Relaxed structures: P63/mmc Mg(0001) on R-3m RbLuO2(10-14)

12 cells of Mg(0001) on 4 of RbLuO2(10-14), with [5-1-40] along [3-2-1-1]; the film is strained by +1.0% and −2.2% in the plane and +0.4% along its normal. The learned potential PET-MAD placed the film on the substrate, for up to three pairs of terminations. DFT then relaxed up to 6 Å on each side of the interface, with the rest of the substrate held and the rest of the film rigid, and the same atoms of each slab alone.

The interface (Lu32Mg60O64Rb32), relaxed in r2SCAN+rVV10:
188
Lattice="3.3664 7.5262 0 -10.0993 7.5262 0 0 0 46.08" pbc="T T F"
Rb -5.045 4.44 7.01
Rb -1.678 4.44 7.01
Rb 1.688 4.44 7.01
Rb -5.045 11.966 7.01
O -6.734 6.816 7.343
O -3.368 6.816 7.343
O -0.002 6.816 7.343
O -6.734 14.342 7.343
Lu -8.418 8.162 7.634
Lu -5.051 8.162 7.634
Lu -1.685 8.162 7.634
Lu 1.682 8.162 7.634
O 0.001 2.181 7.732
O -6.732 9.707 7.732
O -3.366 9.707 7.732
O 0.001 9.707 7.732
O -8.416 8.315 9.76
O -5.05 8.315 9.76
O -1.683 8.315 9.76
O 1.683 8.315 9.76
Rb -6.731 5.937 9.945
Rb -3.365 5.937 9.945
Rb 0.002 5.937 9.945
Rb -6.731 13.463 9.945
Lu -0.001 2.297 9.955
Lu -6.734 9.823 9.955
Lu -3.367 9.823 9.955
Lu -0.001 9.823 9.955
O -1.683 3.724 10.235
O -8.416 11.25 10.235
O -5.049 11.25 10.235
O -1.683 11.25 10.235
O 0 2.307 12.233
O -6.733 9.833 12.233
O -3.366 9.833 12.233
O 0 9.833 12.233
Lu -1.683 3.76 12.491
Lu 1.683 3.76 12.491
Rb -8.416 7.523 12.491
Rb -5.05 7.523 12.491
Rb -1.683 7.523 12.491
Rb 1.683 7.523 12.491
Lu -5.05 11.287 12.491
Lu -1.683 11.287 12.491
O -6.733 5.214 12.749
O -3.366 5.214 12.749
O 0 5.214 12.749
O -6.733 12.74 12.749
O -5.05 3.813 14.729
O -1.683 3.813 14.729
O 1.683 3.813 14.729
O -5.05 11.339 14.729
Rb 0 1.503 14.987
Lu -6.733 5.266 14.987
Lu -3.366 5.266 14.987
Lu 0 5.266 14.987
Rb -6.733 9.029 14.987
Rb -3.366 9.029 14.987
Rb 0 9.029 14.987
Lu -6.733 12.792 14.987
O -8.416 6.72 15.246
O -5.05 6.72 15.246
O -1.683 6.72 15.246
O 1.683 6.719 15.246
O -6.733 5.318 17.226
O -3.366 5.318 17.226
O 0 5.318 17.226
O -6.733 12.845 17.226
Rb -1.683 3.009 17.484
Lu -8.416 6.772 17.484
Lu -5.05 6.772 17.484
Lu -1.683 6.772 17.484
Lu 1.683 6.772 17.484
Rb -8.416 10.535 17.484
Rb -5.05 10.535 17.484
Rb -1.683 10.535 17.484
O 0 0.699 17.742
O -6.733 8.225 17.742
O -3.366 8.225 17.742
O 0 8.225 17.742
O -8.416 6.824 19.722
O -5.05 6.824 19.722
O -1.683 6.824 19.722
O 1.683 6.824 19.722
Lu 0 0.751 19.98
Rb -3.366 4.515 19.98
Rb 0 4.515 19.98
Lu -6.733 8.278 19.98
Lu -3.366 8.278 19.98
Lu 0 8.278 19.98
Rb -6.733 12.041 19.98
Rb -3.366 12.041 19.98
O -1.683 2.205 20.239
O -8.416 9.731 20.239
O -5.05 9.731 20.239
O -1.683 9.731 20.239
O 0.018 0.821 22.215
O -3.369 8.339 22.208
O -0.007 8.328 22.21
O -6.745 8.359 22.214
Lu -1.688 9.752 22.439
Lu -1.686 2.226 22.46
Rb -5.052 6.081 22.47
Lu -8.412 9.774 22.469
Lu -5.05 9.763 22.47
Rb -1.704 6.098 22.613
Rb 1.687 6.102 22.617
Rb -5.037 13.632 22.609
O -3.35 3.708 22.709
O -3.384 11.236 22.708
O -0.008 3.743 22.771
O -6.731 11.289 22.803
O -1.686 2.286 24.621
O -1.69 9.82 24.629
O -5.062 9.86 24.642
O -8.402 9.86 24.663
Lu -3.431 3.745 24.84
Lu -3.308 11.268 24.837
Lu -0.028 3.676 24.9
O -5.048 5.131 24.949
Lu -6.717 11.244 24.939
Rb -6.659 7.633 25.243
Rb -0.05 7.718 25.255
Rb 0.047 0.155 25.361
O 1.627 5.131 25.378
Rb -3.396 7.612 25.35
O -1.722 4.991 25.507
O -4.977 12.611 25.464
Mg 1.355 5.4 27.324
Mg -4.614 12.727 27.425
Mg -1.86 4.817 27.508
Mg -1.504 10.859 28.462
Mg 0.44 2.688 28.624
Mg 1.039 9.008 28.623
Mg -4.319 9.598 28.63
Mg -4.619 6.391 28.681
Mg -1.733 7.672 28.789
Mg -7.176 8.169 28.789
Mg -6.829 11.312 28.893
Mg -6.673 14.562 28.897
Mg -3.082 3.094 31.225
Mg -0.291 4.351 31.197
Mg -0.574 1.226 31.325
Mg -5.624 4.939 31.266
Mg -2.794 6.197 31.31
Mg 0.042 7.46 31.301
Mg -5.319 8.083 31.296
Mg -2.511 9.353 31.28
Mg -8.14 6.779 31.364
Mg -7.879 9.934 31.354
Mg -5.034 11.204 31.351
Mg -7.587 13.067 31.395
Mg 0.441 2.67 33.924
Mg -2.084 4.551 33.924
Mg 0.722 5.806 33.924
Mg -4.609 6.433 33.924
Mg -1.803 7.687 33.924
Mg -7.133 8.315 33.924
Mg 1.002 8.942 33.924
Mg -4.328 9.569 33.924
Mg -1.523 10.823 33.924
Mg -6.853 11.45 33.924
Mg -4.047 12.705 33.924
Mg -6.572 14.586 33.924
Mg -0.571 1.173 36.527
Mg -3.096 3.055 36.527
Mg -0.29 4.309 36.527
Mg -5.62 4.936 36.527
Mg -2.815 6.191 36.527
Mg -8.145 6.818 36.527
Mg -0.01 7.445 36.527
Mg -5.34 8.072 36.527
Mg -2.534 9.326 36.527
Mg -7.865 9.954 36.527
Mg -5.059 11.208 36.527
Mg -7.584 13.089 36.527
Mg 0.44 2.67 39.151
Mg -2.085 4.551 39.151
Mg 0.721 5.806 39.151
Mg -4.61 6.433 39.151
Mg -1.804 7.687 39.151
Mg -7.135 8.315 39.151
Mg 1.001 8.942 39.151
Mg -4.329 9.569 39.151
Mg -1.524 10.823 39.151
Mg -6.854 11.45 39.151
Mg -4.049 12.705 39.151
Mg -6.573 14.586 39.151

The strained slab of P63/mmc Mg(0001) alone (Mg60), relaxed in r2SCAN+rVV10:
60
Lattice="3.3664 7.5262 0 -10.0993 7.5262 0 0 0 24" pbc="T T F"
Mg 0.438 2.701 6.777
Mg -2.088 4.582 6.776
Mg 0.717 5.837 6.777
Mg -4.613 6.464 6.776
Mg -1.807 7.719 6.776
Mg -7.138 8.345 6.775
Mg 0.999 8.972 6.776
Mg -4.333 9.6 6.787
Mg -1.526 10.854 6.775
Mg -6.857 11.482 6.776
Mg -4.052 12.736 6.777
Mg -6.575 14.618 6.776
Mg -0.569 1.196 9.401
Mg -3.094 3.077 9.4
Mg -0.288 4.332 9.402
Mg -5.619 4.958 9.401
Mg -2.814 6.213 9.4
Mg -8.143 6.842 9.401
Mg -0.009 7.467 9.401
Mg -5.339 8.094 9.402
Mg -2.533 9.35 9.4
Mg -7.862 9.977 9.401
Mg -5.058 11.232 9.404
Mg -7.583 13.113 9.401
Mg 0.436 2.704 11.999
Mg -2.089 4.586 11.999
Mg 0.716 5.84 11.999
Mg -4.614 6.468 11.999
Mg -1.808 7.722 11.999
Mg -7.139 8.349 11.999
Mg 0.997 8.976 11.999
Mg -4.333 9.603 11.999
Mg -1.528 10.858 11.999
Mg -6.858 11.485 11.999
Mg -4.053 12.739 11.999
Mg -6.578 14.621 11.999
Mg -0.576 1.208 14.601
Mg -3.101 3.089 14.601
Mg -0.296 4.344 14.601
Mg -5.626 4.971 14.601
Mg -2.82 6.225 14.601
Mg -8.151 6.852 14.601
Mg -0.015 7.479 14.601
Mg -5.345 8.107 14.601
Mg -2.54 9.361 14.601
Mg -7.87 9.988 14.601
Mg -5.065 11.243 14.601
Mg -7.59 13.124 14.601
Mg 0.435 2.704 17.225
Mg -2.09 4.586 17.225
Mg 0.715 5.84 17.225
Mg -4.615 6.468 17.225
Mg -1.81 7.722 17.225
Mg -7.14 8.349 17.225
Mg 0.996 8.976 17.225
Mg -4.335 9.604 17.225
Mg -1.529 10.858 17.225
Mg -6.859 11.485 17.225
Mg -4.054 12.739 17.225
Mg -6.579 14.621 17.225
